Relaxed structures: Sr4Hf3O10

Biaxial strain was applied to Sr4Hf3O10 in the (110) plane. Positive strain is tensile. The atoms and the rest of the lattice relaxed, so that the only stress is the imposed one.

Sr4Hf3O10 (I4/mmm), unstable to distortion according to a learned potential, relaxed in r2SCAN (VASP):
{"group": "I4/mmm", "cell": {"a": 4.099, "c": 29.098}, "sites": [["Hf", "2a", 0, 0, 0], ["Hf", "4e", 0, 0, 0.142], ["O", "4c", 0, 0.5, 0], ["O", "4e", 0, 0, 0.0706], ["O", "4e", 0, 0, 0.2127], ["O", "8g", 0, 0.5, 0.1406], ["Sr", "4e", 0, 0, 0.2958], ["Sr", "4e", 0, 0, 0.4304]]}

Sr4Hf3O10 (I4/mmm), unstable to distortion according to a learned potential, relaxed in PBEsol (VASP):
{"group": "I4/mmm", "cell": {"a": 4.09, "c": 28.956}, "sites": [["Hf", "2a", 0, 0, 0], ["Hf", "4e", 0, 0, 0.1424], ["O", "4c", 0, 0.5, 0], ["O", "4e", 0, 0, 0.0708], ["O", "4e", 0, 0, 0.2133], ["O", "8g", 0, 0.5, 0.1409], ["Sr", "4e", 0, 0, 0.2959], ["Sr", "4e", 0, 0, 0.4303]]}

Sr4Hf3O10 (I4/mmm), -1% biaxial strain in the (110) plane, relaxed in r2SCAN (VASP):
{"group": "Fmmm", "cell": {"a": 5.739, "b": 5.839, "c": 28.808}, "sites": [["Hf", "4a", 0, 0, 0], ["Hf", "8i", 0, 0, 0.1423], ["O", "8e", 0.25, 0.25, 0], ["O", "8i", 0, 0, 0.0708], ["O", "8i", 0, 0, 0.2133], ["O", "16j", 0.25, 0.25, 0.1407], ["Sr", "8i", 0, 0, 0.296], ["Sr", "8i", 0, 0, 0.4303]]}

Sr4Hf3O10 (I4/mmm), -1% biaxial strain in the (110) plane, relaxed in PBEsol (VASP):
{"group": "Fmmm", "cell": {"a": 5.726, "b": 5.827, "c": 28.666}, "sites": [["Hf", "4a", 0, 0, 0], ["Hf", "8i", 0, 0, 0.1427], ["O", "8e", 0.25, 0.25, 0], ["O", "8i", 0, 0, 0.0709], ["O", "8i", 0, 0, 0.2138], ["O", "16j", 0.25, 0.25, 0.141], ["Sr", "8i", 0, 0, 0.2962], ["Sr", "8i", 0, 0, 0.4302]]}

Sr4Hf3O10 (I4/mmm), -0.5% biaxial strain in the (110) plane, relaxed in r2SCAN (VASP):
{"group": "Fmmm", "cell": {"a": 5.768, "b": 5.818, "c": 28.953}, "sites": [["Hf", "4a", 0, 0, 0], ["Hf", "8i", 0, 0, 0.1422], ["O", "8e", 0.25, 0.25, 0], ["O", "8i", 0, 0, 0.0707], ["O", "8i", 0, 0, 0.213], ["O", "16j", 0.25, 0.25, 0.1407], ["Sr", "8i", 0, 0, 0.2959], ["Sr", "8i", 0, 0, 0.4303]]}

Sr4Hf3O10 (I4/mmm), -0.5% biaxial strain in the (110) plane, relaxed in PBEsol (VASP):
{"group": "Fmmm", "cell": {"a": 5.755, "b": 5.805, "c": 28.811}, "sites": [["Hf", "4a", 0, 0, 0], ["Hf", "8i", 0, 0, 0.1425], ["O", "8e", 0.25, 0.25, 0], ["O", "8i", 0, 0, 0.0709], ["O", "8i", 0, 0, 0.2135], ["O", "16j", 0.25, 0.25, 0.1409], ["Sr", "8i", 0, 0, 0.296], ["Sr", "8i", 0, 0, 0.4303]]}

Sr4Hf3O10 (I4/mmm), +0.5% biaxial strain in the (110) plane, relaxed in r2SCAN (VASP):
{"group": "Fmmm", "cell": {"a": 5.776, "b": 5.826, "c": 29.244}, "sites": [["Hf", "4a", 0, 0, 0], ["Hf", "8i", 0, 0, 0.1419], ["O", "8e", 0.25, 0.25, 0], ["O", "8i", 0, 0, 0.0705], ["O", "8i", 0, 0, 0.2125], ["O", "16j", 0.25, 0.25, 0.1406], ["Sr", "8i", 0, 0, 0.2957], ["Sr", "8i", 0, 0, 0.4304]]}

Sr4Hf3O10 (I4/mmm), +0.5% biaxial strain in the (110) plane, relaxed in PBEsol (VASP):
{"group": "Fmmm", "cell": {"a": 5.763, "b": 5.813, "c": 29.101}, "sites": [["Hf", "4a", 0, 0, 0], ["Hf", "8i", 0, 0, 0.1422], ["O", "8e", 0.25, 0.25, 0], ["O", "8i", 0, 0, 0.0707], ["O", "8i", 0, 0, 0.213], ["O", "16j", 0.25, 0.25, 0.1408], ["Sr", "8i", 0, 0, 0.2958], ["Sr", "8i", 0, 0, 0.4303]]}

Sr4Hf3O10 (I4/mmm), +1% biaxial strain in the (110) plane, relaxed in r2SCAN (VASP):
{"group": "Fmmm", "cell": {"a": 5.756, "b": 5.855, "c": 29.39}, "sites": [["Hf", "4a", 0, 0, 0], ["Hf", "8i", 0, 0, 0.1417], ["O", "8e", 0.25, 0.25, 0], ["O", "8i", 0, 0, 0.0705], ["O", "8i", 0, 0, 0.2122], ["O", "16j", 0.25, 0.25, 0.1405], ["Sr", "8i", 0, 0, 0.2956], ["Sr", "8i", 0, 0, 0.4304]]}

Sr4Hf3O10 (I4/mmm), +1% biaxial strain in the (110) plane, relaxed in PBEsol (VASP):
{"group": "Fmmm", "cell": {"a": 5.742, "b": 5.842, "c": 29.245}, "sites": [["Hf", "4a", 0, 0, 0], ["Hf", "8i", 0, 0, 0.1421], ["O", "8e", 0.25, 0.25, 0], ["O", "8i", 0, 0, 0.0706], ["O", "8i", 0, 0, 0.2127], ["O", "16j", 0.25, 0.25, 0.1408], ["Sr", "8i", 0, 0, 0.2957], ["Sr", "8i", 0, 0, 0.4304]]}

Sr4Hf3O10 (I4/mmm), +1% biaxial strain in the (110) plane, other dimensions held, relaxed in r2SCAN (VASP):
{"group": "Fmmm", "cell": {"a": 5.797, "b": 5.855, "c": 29.39}, "sites": [["Hf", "4a", 0, 0, 0], ["Hf", "8i", 0, 0, 0.1417], ["O", "8e", 0.25, 0.25, 0], ["O", "8i", 0, 0, 0.0704], ["O", "8i", 0, 0, 0.2121], ["O", "16j", 0.25, 0.25, 0.1406], ["Sr", "8i", 0, 0, 0.2957], ["Sr", "8i", 0, 0, 0.4305]]}

Sr4Hf3O10 (I4/mmm), +1% biaxial strain in the (110) plane, other dimensions held, relaxed in PBEsol (VASP):
{"group": "Fmmm", "cell": {"a": 5.784, "b": 5.842, "c": 29.245}, "sites": [["Hf", "4a", 0, 0, 0], ["Hf", "8i", 0, 0, 0.1421], ["O", "8e", 0.25, 0.25, 0], ["O", "8i", 0, 0, 0.0706], ["O", "8i", 0, 0, 0.2127], ["O", "16j", 0.25, 0.25, 0.1408], ["Sr", "8i", 0, 0, 0.2958], ["Sr", "8i", 0, 0, 0.4304]]}
